Relaxed structures: amorphous Si42Se31Te27

A learned potential made each cell by melting and quenching, and DFT then relaxed it at 0 K.

A cell of the glass, with its volume free (31 Se, 42 Si and 27 Te atoms), relaxed in r2SCAN+rVV10:
100
Lattice="14.5348 0 0 0 14.5348 0 0 0 14.5348" pbc="T T T"
Se 3.429 0.823 0.087
Si 12.991 10.572 0.121
Te 11.433 14.233 0.126
Si 9.887 12.266 0.264
Si 7.655 4.287 0.355
Si 13.987 7.247 0.516
Te 6.035 9.824 0.575
Si 0.918 4.138 0.858
Si 3.216 4.876 0.987
Si 5.313 7.453 1.04
Se 9.641 5.065 1.19
Se 3.016 7.169 1.163
Si 1.72 11.156 1.172
Si 0.149 9.397 1.277
Se 0.46 1.946 1.354
Si 11.058 10.646 1.421
Te 10.056 8.354 1.555
Se 8.167 12.943 1.598
Se 0.286 12.889 1.772
Te 6.582 2.635 1.93
Se 14.252 5.611 2.149
Si 4.934 4.417 2.622
Te 3.389 11.34 3.003
Te 6.264 6.548 3.194
Si 9.367 13.119 3.54
Se 14.368 9.296 3.572
Se 10.105 0.806 3.687
Te 11.243 11.463 3.766
Te 5.772 14.176 3.762
Se 3.414 4.005 4.289
Si 1.849 10.041 4.459
Te 1.56 0.31 5.04
Se 3.352 8.396 5.034
Si 7.615 12.758 5.034
Te 12.629 3.062 5.16
Si 4.06 0.372 5.448
Si 11.445 0.867 5.519
Te 7.027 10.482 5.496
Si 4.251 2.626 5.919
Se 0.746 6.031 5.854
Te 12.798 13.393 6.131
Se 1.396 11.306 6.316
Te 6.676 2.931 6.444
Se 10.733 6.073 6.722
Si 2.082 7.663 6.741
Si 8.286 13.926 6.99
Te 12.922 9.148 7.087
Se 9.899 1.234 7.288
Si 1.121 1.547 7.264
Si 13.832 3.107 7.427
Se 4.604 13.966 7.467
Si 6.495 0.696 7.626
Si 0.816 9.489 7.59
Se 2.93 2.918 7.782
Si 14.408 5.422 7.854
Si 12.456 6.872 8.049
Te 7.363 7.55 8.018
Se 8.736 12.419 8.625
Si 9.53 6.333 8.651
Si 3.227 7.03 8.664
Si 13.117 13.767 8.67
Te 5.38 5.705 8.933
Se 0.752 0.049 8.972
Si 11.472 0.862 9.11
Se 12.457 2.932 9.276
Se 5.207 10.372 9.441
Se 1.459 5.783 9.589
Se 7.002 1.163 9.795
Te 8.944 4.168 9.769
Se 1.266 10.058 9.78
Si 3.338 9.06 9.912
Se 11.191 7.261 9.974
Te 12.759 11.927 10.145
Si 8.42 13.938 10.304
Te 3.673 13.554 10.932
Se 10.302 0.514 11.055
Si 5.268 11.634 11.367
Te 5.055 2.666 11.477
Te 1.251 2.755 11.875
Si 7.294 12.737 11.954
Si 9.043 5.061 12.114
Te 7.548 7.112 12.278
Te 3.541 8.256 12.281
Si 4.642 0.485 12.708
Te 0.226 6.712 12.686
Te 9.038 11.103 12.723
Se 0.106 14.028 12.746
Se 12.191 9.298 12.884
Te 4.068 4.799 13.046
Se 8.284 3.096 13.053
Si 4.402 10.385 13.234
Te 12.18 3.411 13.294
Si 14.489 4.329 13.293
Se 6.593 14.179 13.6
Si 10.771 5.459 13.696
Se 2.605 11.754 13.706
Si 1.278 1.144 13.862
Si 6.216 5.936 14.01
Si 11.738 7.558 14.374
Si 13.524 12.867 14.407

A cell of the glass, with its volume free (31 Se, 42 Si and 27 Te atoms), relaxed in r2SCAN+rVV10:
100
Lattice="14.6764 0 0 0 14.6764 0 0 0 14.6764" pbc="T T T"
Te 6.644 9.136 0.235
Te 0.215 12.783 0.241
Te 3.24 3.109 0.488
Si 6.554 4.279 0.6
Si 6.304 0.318 0.988
Te 12.031 0.758 1.035
Si 12.092 7.195 1.03
Si 9.397 13.531 1.048
Se 3.595 6.884 1.256
Si 5.642 7.599 1.973
Te 9.943 8.148 2.023
Si 6.923 5.62 2.415
Te 10.464 3.999 2.512
Se 7.787 1.118 2.568
Te 4.605 13.913 2.58
Te 14.42 2.87 2.823
Te 1.68 10.579 2.858
Te 13.656 6.747 2.96
Te 8.229 11.883 3.03
Si 9.097 6.028 3.152
Se 12.35 12.181 3.237
Si 12.196 14.459 3.426
Si 12.704 4.505 3.614
Si 6.844 14 3.641
Te 5.387 8.734 4.428
Si 13.91 1.042 4.534
Si 6.155 5.035 4.508
Si 2.826 9.252 4.66
Se 10.381 0.301 4.754
Te 1.46 14.487 4.782
Te 2.041 6.888 4.947
Si 1.027 11.993 4.891
Si 9.161 13.057 5.111
Se 5.9 2.897 5.179
Si 13.441 11.664 5.216
Te 2.244 3.413 5.388
Si 4.479 6.422 5.412
Te 8.25 5.999 5.575
Se 12.822 9.513 5.681
Se 12.411 4.35 5.862
Se 8.772 9.339 5.933
Se 7.178 13.985 5.889
Si 2.471 10.824 6.394
Si 13.519 2.417 6.507
Si 9.633 11.333 6.674
Si 4.341 3.539 6.774
Se 4.371 11.972 6.895
Se 12.823 12.784 7.112
Si 11.771 10.752 7.314
Si 0.891 3.183 7.493
Se 4.699 5.705 7.568
Se 12.083 1.612 8.104
Se 0.475 5.33 8.235
Si 8.247 9.431 8.182
Se 1.477 9.911 8.238
Te 4.537 1.574 8.391
Se 10.472 6.301 8.383
Se 6.222 8.493 8.634
Se 8.355 11.704 8.556
Se 1.011 13.565 8.689
Si 4.362 11.951 9.237
Si 2.231 2.154 9.272
Si 10.004 8.363 9.339
Se 11.848 9.788 9.389
Si 2.02 11.712 9.587
Te 7.328 4.516 9.731
Si 12.743 2.74 10.026
Te 5.631 13.827 10.086
Si 14.085 4.701 10.153
Si 5.452 10.058 10.15
Si 9.629 5.422 10.337
Si 1.205 0.361 10.422
Se 2.923 3.696 10.82
Se 12.988 6.606 10.816
Te 10.679 3.279 11.344
Si 13.854 1.14 11.391
Se 0.842 11.108 11.478
Se 3.937 9.033 11.569
Te 9.351 7.601 11.658
Si 0.946 4.168 11.845
Te 7.112 10.917 11.867
Se 12.315 14.18 11.95
Si 6.608 4.311 12.105
Se 2.679 14.401 12.083
Se 6.031 2.105 12.392
Se 4.898 5.847 12.433
Si 1.829 12.481 12.977
Si 13.51 6.652 13.05
Te 1.291 6.217 13.244
Si 5.051 10.208 13.174
Te 14.595 2.442 13.395
Te 8.441 4.857 13.767
Si 12.548 13.46 14.13
Te 13.142 8.886 14.153
Te 10.693 11.758 14.245
Se 12.082 5.36 14.325
Se 3.628 11.663 14.26
Se 7.47 13.623 14.289
Si 5.544 2.261 14.627
Si 4.532 5.225 14.604

A cell of the glass, with its volume free (31 Se, 42 Si and 27 Te atoms), relaxed in r2SCAN+rVV10:
100
Lattice="14.8664 0 0 0 14.8664 0 0 0 14.8664" pbc="T T T"
Te 4.875 4.525 0.067
Se 7.766 1.748 0.51
Se 10.063 13.617 0.523
Se 11.459 2.277 0.807
Te 7.721 7.542 1.154
Si 14.172 4.837 1.347
Se 0.164 2.709 1.378
Se 0.913 6.472 1.369
Te 3.833 8.322 1.509
Si 12.243 13.515 1.491
Si 5.503 6.423 1.587
Te 4.789 14.201 1.647
Te 4.774 11.445 2.007
Si 8.279 2.341 2.658
Te 0.481 10.206 2.91
Te 8.963 4.656 3.118
Se 12.817 5.119 3.187
Te 1.222 13.936 3.424
Si 11.562 14.703 3.436
Te 3.156 2.684 3.571
Si 0.662 2.774 3.6
Si 1.176 6.59 3.657
Si 9.393 0.652 3.828
Se 5.311 5.826 3.798
Si 3.47 7.211 3.824
Te 11.203 12.148 3.762
Se 8.054 13.658 3.829
Si 6.011 14.712 3.78
Se 6.302 2.111 3.877
Si 14.762 4.804 4.419
Si 0.15 8.449 4.675
Si 0.356 11.964 4.696
Si 0.21 0.89 4.828
Si 12.845 0.488 5.317
Te 12.627 8.17 5.479
Se 3.852 8.646 5.532
Si 13.049 12.098 5.519
Te 4.739 13.983 5.874
Si 9.555 1.653 5.959
Si 3.093 2.581 6.088
Te 11.852 2.574 6.281
Te 8.205 3.772 6.394
Si 1.715 8.974 6.354
Se 14.201 4.969 6.621
Se 1.212 1.426 6.819
Si 12.387 10.286 6.815
Te 1.642 11.455 6.84
Se 3.222 4.782 6.876
Te 9.895 10.687 7.024
Se 12.753 13.808 7.007
Si 4.781 1.304 7.16
Te 8.663 0.047 7.669
Si 7.015 1.956 7.771
Si 1.24 5.381 7.832
Se 9.715 7.045 8.299
Te 1.457 7.778 8.582
Se 13.441 10.582 8.834
Si 9.918 9.211 9.04
Se 3.656 1.09 9.176
Te 0.349 3.953 9.72
Se 6.969 2.653 9.939
Te 10.795 3.723 9.968
Si 11.955 9.447 10.151
Si 10.561 6.21 10.269
Se 6.317 13.663 10.268
Si 5.558 0.956 10.459
Te 6.767 6.464 10.608
Te 8.262 10.302 10.604
Te 12.832 7.17 10.759
Se 13.539 0.327 10.886
Te 4.294 9.48 11.118
Se 4.084 4.354 11.226
Si 1.848 4.286 11.69
Se 10.868 12.861 11.726
Si 8.925 6.665 11.889
Si 11.724 10.763 12.07
Si 12.982 13.493 12.339
Si 10.44 3.3 12.422
Si 5.437 7.651 12.407
Si 5.376 13.635 12.369
Se 9.729 1.101 12.481
Se 13.892 11.396 12.594
Se 5.252 1.051 12.709
Si 8.805 8.905 12.656
Te 2.981 12.985 12.703
Si 13.998 1.503 12.833
Te 1.575 2.099 12.925
Se 1.686 6.246 12.868
Si 3.97 5.875 12.962
Si 3.482 10.578 13.243
Se 6.858 12.403 13.598
Si 12.377 3.059 13.697
Te 9.088 4.985 13.737
Se 10.684 9.634 13.801
Si 6.817 8.81 13.99
Se 13.197 5.155 14.182
Se 1.728 9.69 14.209
Se 13.808 14.541 14.252
Si 5.5 10.779 14.507
Si 9.823 0.934 14.77

A cell of the glass, with its volume free (31 Se, 42 Si and 27 Te atoms), relaxed in r2SCAN+rVV10:
100
Lattice="14.5422 0 0 0 14.5422 0 0 0 14.5422" pbc="T T T"
Te 7.69 1.807 0.435
Si 12.598 8.757 0.471
Si 5.744 3.375 0.56
Te 8.754 8.751 0.615
Te 2.889 6.771 0.795
Te 14.085 12.642 0.84
Se 12.623 6.502 0.929
Si 12.383 14.324 0.922
Te 3.519 0.281 1.232
Te 10.125 13.169 1.191
Te 6.416 5.521 1.822
Si 6.11 11.761 1.997
Se 11.605 3.219 2.05
Te 5.718 9.261 2.16
Se 12.118 9.865 2.409
Si 4.031 12.716 2.556
Si 5.041 3.589 2.691
Si 12.4 1.179 2.808
Si 10.034 8.92 2.81
Te 1.999 11.163 2.78
Si 7.805 1.665 2.966
Si 2.26 6.077 3.142
Si 9.032 14.209 3.193
Se 2.896 3.869 3.39
Se 10.157 6.741 3.604
Si 7.754 12.339 3.64
Si 3.763 9.588 3.708
Se 14.374 1.352 3.986
Se 5.769 1.87 4.036
Te 14.519 5.578 4.093
Te 9.14 3.442 4.23
Si 11.019 0.085 4.395
Se 3.302 7.522 4.625
Te 8.723 10.133 4.69
Se 11.942 12.528 4.762
Si 4.435 12.844 4.905
Si 9.099 7.512 5.483
Te 6.854 6.111 5.733
Se 4.443 10.647 5.656
Te 6.746 13.388 5.741
Te 2.793 14.435 5.967
Si 13.564 1.336 6.143
Te 12.423 8.443 6.05
Se 11.249 1.364 6.294
Si 7.966 3.827 6.431
Si 0.976 5.093 6.402
Te 1.035 10.504 6.602
Se 3.237 4.658 6.843
Si 12.206 12.477 7.038
Si 10.543 7.298 7.297
Se 6.479 2.355 7.405
Si 13.206 10.393 7.45
Si 1.403 12.889 7.389
Si 13.894 14.018 7.543
Te 14.431 3.175 7.663
Se 0.792 7.001 7.696
Si 6.532 7.274 8.036
Se 7.515 9.372 8.091
Se 11.398 5.319 8.152
Si 9.317 4.433 8.282
Si 2.816 6.242 8.436
Se 4.387 7.959 8.422
Te 10.175 12.614 8.561
Si 9.583 8.712 8.92
Si 7.724 5.78 9.406
Se 2.335 12.604 9.45
Si 7.193 2.551 9.61
Se 9.476 2.605 9.647
Se 13.063 10.032 9.715
Si 10.839 10.511 9.817
Te 13.648 0.275 9.915
Se 2.867 1.785 10.188
Se 6.275 4.454 10.542
Se 2.324 5.328 10.518
Si 1.538 14.46 10.515
Se 1.981 9.171 10.554
Te 8.756 7.448 11.044
Se 5.283 11.278 11.009
Te 6.56 0.633 11.098
Se 12.835 6.487 11.516
Si 2.455 7.259 11.728
Si 3.845 9.716 11.822
Si 4.285 1.417 11.959
Se 4.685 7.615 12.218
Te 10.192 10.865 12.23
Si 10.808 6.663 12.523
Se 1.323 13.956 12.722
Si 4.782 12.174 13.097
Te 4.063 3.591 13.248
Si 3.532 14.153 13.288
Se 11.896 0.995 13.494
Te 9.926 4.482 13.46
Si 13.78 5.918 13.573
Si 10.727 8.782 13.621
Se 14.096 3.688 13.675
Si 1.067 7.313 13.699
Se 0.001 9.383 13.965
Te 3.103 10.591 14.026
Te 6.991 12.334 14.247
Si 11.96 3.091 14.312

A cell of the glass, with its volume free (31 Se, 42 Si and 27 Te atoms), relaxed in r2SCAN+rVV10:
100
Lattice="14.3932 0 0 0 14.3932 0 0 0 14.3932" pbc="T T T"
Si 14.255 12.193 0.177
Si 5.272 2.365 0.277
Si 6.058 12.997 0.448
Se 12.714 7.922 0.509
Te 5.478 8.093 0.469
Se 11.159 2.262 0.678
Te 3.341 3.796 0.819
Si 7.261 3.556 0.91
Si 13.769 14.334 1.032
Se 14.312 4.636 1.138
Si 10.748 8.91 1.092
Si 12.307 5.75 1.281
Te 8.921 7.219 1.255
Se 1.608 0.38 1.429
Se 5.105 0.41 1.744
Te 2.967 10.504 1.681
Si 9.621 11.524 1.777
Se 10.502 13.597 1.987
Se 13.673 11.134 2.111
Se 8.38 2.015 2.205
Te 7.092 11.516 2.178
Se 6.65 5.24 2.338
Si 12.64 13.119 2.735
Si 4.573 4.47 2.906
Se 10.458 9.92 3.172
Si 6.612 1.276 3.418
Te 2.847 6.192 3.497
Te 12.032 6.304 3.731
Se 12.279 2.424 4.369
Te 5.418 9.236 4.407
Te 4.84 2.656 4.625
Se 1.571 1.147 5.123
Se 8.762 7.138 5.083
Si 12.767 13.344 5.103
Si 7.442 0.077 5.301
Se 8.638 3.658 5.282
Si 12.657 4.451 5.331
Si 3.829 7.548 5.402
Te 8.852 12.388 5.398
Si 13.692 1.023 5.516
Se 0.041 11.876 5.737
Se 0.456 4.709 5.918
Si 6.821 7.968 6.044
Te 1.59 8.488 6.167
Te 5.248 13.683 6.224
Si 9.307 5.423 6.531
Si 10.907 13.179 6.623
Si 8.348 1.822 6.665
Se 5.303 6.386 6.742
Se 11.484 5.137 7.189
Si 0.794 0.929 7.303
Te 11.296 9.199 7.352
Se 7.294 9.589 7.558
Si 0.656 13.008 7.667
Te 10.396 0.958 7.88
Se 6.678 2.629 8.013
Si 0.572 4.541 8.2
Si 5.38 0.743 8.305
Si 1.967 9.778 8.34
Si 11.433 11.563 8.354
Te 2.897 12.102 8.41
Se 2.818 4.924 8.518
Si 9.099 8.528 8.462
Te 8.457 6.067 8.806
Te 3.114 1.37 9.002
Te 14.043 2.396 9.11
Si 13.617 12.048 9.254
Te 14.011 6.508 9.457
Se 14.383 9.884 9.511
Se 3.403 8.536 9.614
Si 2.103 6.649 9.851
Te 6.648 13.736 10.002
Te 9.963 11.627 10.448
Si 9.104 9.25 10.663
Te 8.522 2.906 11.44
Te 6.764 9.732 11.427
Si 13.761 12.963 11.479
Te 5.169 5.551 11.643
Te 11.925 0.288 11.893
Si 6.948 0.948 11.902
Se 10.236 7.658 11.934
Si 2.664 6.017 12.02
Se 1.382 14.061 11.967
Te 1.708 3.612 12.108
Se 12.265 4.645 12.358
Se 3.577 10.693 12.41
Se 4.828 1.519 12.598
Si 6.394 7.543 12.617
Se 13.509 11.075 12.752
Si 8.519 6.729 13.175
Si 13.991 3.621 13.482
Si 8.695 4.392 13.537
Se 1.769 7.468 13.579
Te 8.053 13.797 13.557
Si 12.959 1.499 13.88
Si 3.378 9.059 14.02
Se 10.187 10.652 14.137
Si 1.871 13.255 14.098
Si 10.963 4.385 14.241
Si 3.876 12.067 14.243

A cell of the glass, with its volume free (31 Se, 42 Si and 27 Te atoms), relaxed in r2SCAN+rVV10:
100
Lattice="14.7516 0 0 0 14.7516 0 0 0 14.7516" pbc="T T T"
Si 0.577 2.449 0.228
Si 6.356 4.148 0.354
Si 14.334 11.319 0.393
Se 1.798 11.897 0.627
Si 8.807 12.881 0.763
Te 12.929 2.19 0.905
Si 6.015 10.149 1.059
Si 8.986 2.092 1.218
Si 12.168 4.581 1.318
Te 14.482 7.704 1.449
Te 5.98 6.367 1.553
Se 6.742 2.381 1.78
Se 9.402 7.808 1.777
Te 10.095 14.701 1.997
Si 1.736 2.717 2.288
Te 2.481 5.103 2.308
Si 13.896 9.989 2.343
Si 7.483 11.603 2.272
Te 10.009 3.995 2.548
Se 4.558 9.456 2.706
Se 3.411 1.227 2.819
Si 12.947 6.303 2.821
Te 5.797 13.338 2.826
Si 2.031 12.029 2.889
Si 11.09 7.682 3.337
Te 11.662 10.139 3.489
Si 4.157 11.586 3.555
Si 0.709 10.468 4.009
Te 0.156 2.229 4.179
Te 8.043 10.31 4.461
Si 2.198 0.899 4.767
Se 13.762 5.509 4.817
Si 1.637 13.373 4.754
Te 1.792 8.537 4.937
Te 14.156 12.344 5.337
Se 8.99 13.852 5.279
Te 10.177 6.867 5.581
Se 11.856 1.257 5.824
Se 8.579 2.718 5.955
Te 4.709 3.999 6.038
Te 3.515 12.121 5.965
Se 5.55 0.437 6.153
Si 12.54 6.598 6.446
Si 8.617 11.913 6.395
Si 3.658 1.71 6.455
Si 9.731 0.834 6.611
Si 6.48 2.391 6.852
Se 13.468 8.655 6.971
Se 10.56 11.087 7.341
Se 6.779 12.406 7.712
Si 12.956 1.592 7.819
Se 14.317 3.418 7.797
Si 12.862 5.12 8.328
Te 14.293 14.349 8.583
Se 9.661 0.373 8.842
Te 2.829 1.537 8.867
Se 7.984 8.766 9.01
Se 6.77 2.498 9.14
Te 10.616 4.327 9.199
Si 13.598 8.506 9.228
Si 9.813 10.096 9.243
Si 11.289 1.906 9.385
Se 0.459 10.045 9.755
Si 7.003 11.906 9.9
Si 4.657 2.869 9.975
Te 14.366 6.259 10.017
Se 4.101 5.108 10.075
Te 11.406 8.617 10.499
Se 9.275 11.994 10.621
Te 4.493 9.105 10.794
Si 6.888 9.789 10.791
Si 13.463 14.409 11.01
Se 12.486 12.307 11.093
Se 5.809 13.403 11.115
Se 12.072 1.416 11.473
Te 7.71 5.1 11.484
Si 14.405 11.151 11.59
Si 5.275 5.5 11.998
Se 1.405 12.556 12.002
Te 4.643 1.863 12.323
Si 8.341 10.917 12.613
Si 4.777 7.634 12.812
Si 14.724 14.07 13.004
Te 8.503 8.19 13.057
Si 6.566 12.402 13.08
Se 14.036 9.801 13.394
Te 9.418 2.414 13.548
Si 4.557 4.005 13.633
Se 0.685 4.276 13.617
Te 2.456 7.508 13.731
Si 8.292 4.601 13.897
Te 11.88 5.891 13.875
Se 1.544 0.638 13.979
Se 4.862 11.328 14.137
Se 10.058 11.56 14.123
Se 7.372 14.16 14.25
Si 2.63 5.102 14.521
Si 6.327 8.154 14.533
Se 13.245 13.294 14.631
Si 9.594 6.432 14.69
